Relaxed crystal structures

ZrAs (Fm-3m), relaxed in PBE:
{"group": "Fm-3m", "cell": {"a": 5.467}, "sites": [["Zr", "4a", 0, 0, 0], ["As", "4b", 0.5, 0.5, 0.5]]}

SnAs (Fm-3m), relaxed in r2SCAN:
{"group": "Fm-3m", "cell": {"a": 5.751}, "sites": [["Sn", "4a", 0, 0, 0], ["As", "4b", 0.5, 0.5, 0.5]]}

Ti2NbAs (P42/mmc), relaxed in r2SCAN:
{"group": "P4_2/mmc", "cell": {"a": 5.049, "c": 5.067}, "sites": [["Nb", "2e", 0, 0, 0.25], ["Ti", "4k", 0.2519, 0.5, 0.5], ["As", "2c", 0, 0.5, 0]]}

Ti3NbAs2 (Immm), relaxed in r2SCAN:
{"group": "Immm", "cell": {"a": 3.825, "b": 3.667, "c": 14.02}, "sites": [["Nb", "2b", 0, 0.5, 0.5], ["Ti", "2d", 0.5, 0, 0.5], ["Ti", "4i", 0, 0, 0.3255], ["As", "4i", 0, 0, 0.1412]]}

ZrTiNbAs (Cmcm), relaxed in r2SCAN:
{"group": "Cmcm", "cell": {"a": 3.795, "b": 19.79, "c": 3.83}, "sites": [["Nb", "4c", 0, 0.0612, 0.25], ["Ti", "4c", 0, 0.4393, 0.25], ["Zr", "4c", 0, 0.6971, 0.25], ["As", "4c", 0, 0.8397, 0.25]]}

ScNb2As (Cmcm), relaxed in r2SCAN:
{"group": "Cmcm", "cell": {"a": 3.614, "b": 19.565, "c": 4.156}, "sites": [["Nb", "4c", 0, 0.0651, 0.25], ["Nb", "4c", 0, 0.4421, 0.25], ["Sc", "4c", 0, 0.6936, 0.25], ["As", "4c", 0, 0.8356, 0.25]]}

ScNbAs2 (I41/amd), relaxed in r2SCAN:
{"group": "I4_1/amd", "origin": 1, "cell": {"a": 5.342, "c": 10.664}, "sites": [["Sc", "4a", 0, 0, 0], ["Nb", "4b", 0, 0, 0.5], ["As", "8e", 0, 0, 0.2507]]}

NbAs (Fm-3m), no spin, relaxed in r2SCAN:
{"group": "Fm-3m", "cell": {"a": 5.258}, "sites": [["Nb", "4a", 0, 0, 0], ["As", "4b", 0.5, 0.5, 0.5]]}
